Relaxed surfaces of InCu7Pd24S14 (Cm)

Miller indices refer to the conventional cell with roughly a = 8.9 Å, b = 12.6 Å, c = 12.6 Å, beta = 90.0°. A slab's termination, or an adsorbate's site, needn't be the most stable one. Unless it was free, the lattice is the bulk crystal's, which may come from another functional.

A (001) slab (7 Cu, 1 In, 24 Pd and 14 S atoms), relaxed in r2SCAN with the first 30 atoms held:
46
Lattice="7.7212 0 0 -2.5607 7.2843 0 0 0 25.4989" pbc="T T F"
In 0.733 1.034 5.8
Pd 3.65 0.844 6.123
Pd -0.414 3.723 6.123
S 4.31 6.084 6.349
Pd 2.202 3.109 6.77
Pd 4.735 3.909 7.044
Pd 2.118 5.763 7.044
S 5.191 1.752 7.508
S -0.068 5.479 7.508
Pd 2.064 0.322 8.224
Pd -0.381 2.054 8.224
Pd 4.658 6.575 8.608
S 1.838 2.595 8.976
Pd 4.706 0.241 9.211
Pd -1.334 4.52 9.211
Cu 3.189 4.502 9.232
Pd 6.397 1.839 10.748
S 4.85 3.618 10.747
S 1.805 5.775 10.747
Pd -0.387 6.645 10.748
S 5.143 7.259 10.701
Cu 3.193 1.87 10.769
Cu 0.706 3.633 10.769
Cu 3.181 4.49 12.238
Pd 4.689 0.254 12.271
Pd -1.316 4.508 12.271
S 1.818 2.566 12.625
Pd 4.702 6.637 12.845
Pd 2.121 0.348 13.352
Pd -0.375 2.117 13.352
S 5.167 1.779 13.869
S -0.035 5.465 13.869
Pd 4.698 3.923 14.382
Pd 2.143 5.733 14.382
Pd 2.134 3.012 14.933
S 4.329 6.11 15.079
Pd 3.948 0.864 15.537
Pd -0.495 4.011 15.537
Cu 6.688 0.93 15.776
Cu -1.341 6.618 15.776
Cu 1.122 1.583 17.003
Pd 4.631 2.991 16.963
Pd 1.286 5.361 16.963
S 2.447 3.454 17.198
S 2.671 0.028 17.291
S -0.859 2.529 17.291

A (001) slab with H added as an adsorbate (7 Cu, 1 H, 1 In, 24 Pd and 14 S atoms), relaxed in r2SCAN with the first 30 atoms held:
47
Lattice="7.7212 0 0 -2.5607 7.2843 0 0 0 25.4989" pbc="T T F"
S 2.686 0.044 5.708
S -0.85 2.549 5.708
S 2.453 3.463 5.802
Cu 1.129 1.594 5.986
Pd 4.638 2.999 6.037
Pd 1.292 5.37 6.037
Cu 6.689 0.951 7.22
Cu -1.321 6.626 7.22
Pd 3.951 0.879 7.472
Pd -0.481 4.018 7.472
S 4.345 6.133 7.911
Pd 2.136 3.016 8.065
Pd 4.698 3.945 8.614
Pd 2.164 5.741 8.614
S 5.154 1.806 9.145
S -0.006 5.461 9.145
Pd 2.121 0.348 9.647
Pd -0.375 2.117 9.647
Pd 4.702 6.637 10.154
S 1.818 2.566 10.374
Pd 4.689 0.254 10.728
Pd -1.316 4.508 10.728
Cu 3.181 4.49 10.761
Cu 3.193 1.87 12.229
Cu 0.706 3.633 12.229
Pd 6.397 1.839 12.251
S 4.85 3.618 12.252
S 1.805 5.775 12.252
Pd -0.387 6.645 12.251
S 5.143 7.259 12.298
Cu 3.157 4.456 13.812
Pd 4.702 0.262 13.858
Pd -1.312 4.523 13.858
S 1.788 2.523 13.989
Pd 4.649 6.562 14.384
Pd 2.069 0.27 14.773
Pd -0.431 2.042 14.773
S 5.166 1.727 15.58
S -0.084 5.446 15.58
Pd 4.758 3.897 16
Pd 2.099 5.781 16
Pd 2.235 3.154 16.319
S 4.31 6.084 16.65
Pd 3.527 0.868 16.935
Pd -0.351 3.615 16.935
In 0.701 0.989 17.09
H 2.514 3.548 17.785

A (001) slab (7 Cu, 1 In, 24 Pd and 14 S atoms), relaxed in HSE06+D4 with the first 30 atoms held:
46
Lattice="7.7212 0 0 -2.5607 7.2843 0 0 0 25.4989" pbc="T T F"
S 2.686 0.044 5.708
S -0.85 2.549 5.708
S 2.453 3.463 5.802
Cu 1.129 1.594 5.986
Pd 4.638 2.999 6.037
Pd 1.292 5.37 6.037
Cu 6.689 0.951 7.22
Cu -1.321 6.626 7.22
Pd 3.951 0.879 7.472
Pd -0.481 4.018 7.472
S 4.345 6.133 7.911
Pd 2.136 3.016 8.065
Pd 4.698 3.945 8.614
Pd 2.164 5.741 8.614
S 5.154 1.806 9.145
S -0.006 5.461 9.145
Pd 2.121 0.348 9.647
Pd -0.375 2.117 9.647
Pd 4.702 6.637 10.154
S 1.818 2.566 10.374
Pd 4.689 0.254 10.728
Pd -1.316 4.508 10.728
Cu 3.181 4.49 10.761
Cu 3.193 1.87 12.229
Cu 0.706 3.633 12.229
Pd 6.397 1.839 12.251
S 4.85 3.618 12.252
S 1.805 5.775 12.252
Pd -0.387 6.645 12.251
S 5.143 7.259 12.298
Cu 3.091 4.363 13.731
Pd 4.692 0.215 13.82
Pd -1.354 4.498 13.82
S 1.723 2.432 13.978
Pd 4.624 6.527 14.33
Pd 2.027 0.235 14.76
Pd -0.451 1.99 14.76
S 5.149 1.703 15.475
S -0.101 5.423 15.475
Pd 4.649 3.83 15.884
Pd 2.072 5.656 15.884
Pd 2.101 2.966 16.137
S 4.246 5.994 16.537
Pd 3.682 0.742 16.858
Pd -0.521 3.719 16.858
In 0.636 0.898 17.178

A (001) slab with H added as an adsorbate (7 Cu, 1 H, 1 In, 24 Pd and 14 S atoms), relaxed in HSE06+D4 with the first 30 atoms held:
47
Lattice="7.7212 0 0 -2.5607 7.2843 0 0 0 25.4989" pbc="T T F"
S 2.686 0.044 5.708
S -0.85 2.549 5.708
S 2.453 3.463 5.802
Cu 1.129 1.594 5.986
Pd 4.638 2.999 6.037
Pd 1.292 5.37 6.037
Cu 6.689 0.951 7.22
Cu -1.321 6.626 7.22
Pd 3.951 0.879 7.472
Pd -0.481 4.018 7.472
S 4.345 6.133 7.911
Pd 2.136 3.016 8.065
Pd 4.698 3.945 8.614
Pd 2.164 5.741 8.614
S 5.154 1.806 9.145
S -0.006 5.461 9.145
Pd 2.121 0.348 9.647
Pd -0.375 2.117 9.647
Pd 4.702 6.637 10.154
S 1.818 2.566 10.374
Pd 4.689 0.254 10.728
Pd -1.316 4.508 10.728
Cu 3.181 4.49 10.761
Cu 3.193 1.87 12.229
Cu 0.706 3.633 12.229
Pd 6.397 1.839 12.251
S 4.85 3.618 12.252
S 1.805 5.775 12.252
Pd -0.387 6.645 12.251
S 5.143 7.259 12.298
Pd 4.704 0.226 13.833
Cu 3.123 4.409 13.77
Pd -1.347 4.512 13.833
S 1.741 2.457 13.976
Pd 4.636 6.544 14.337
Pd 2.061 0.242 14.733
Pd -0.456 2.025 14.733
S 5.163 1.692 15.522
S -0.117 5.432 15.522
Pd 4.735 3.847 15.94
Pd 2.059 5.743 15.94
Pd 2.206 3.114 16.225
S 4.265 6.02 16.546
Pd 3.522 0.852 16.874
Pd -0.364 3.606 16.874
In 0.66 0.932 17.009
H 2.488 3.512 17.68
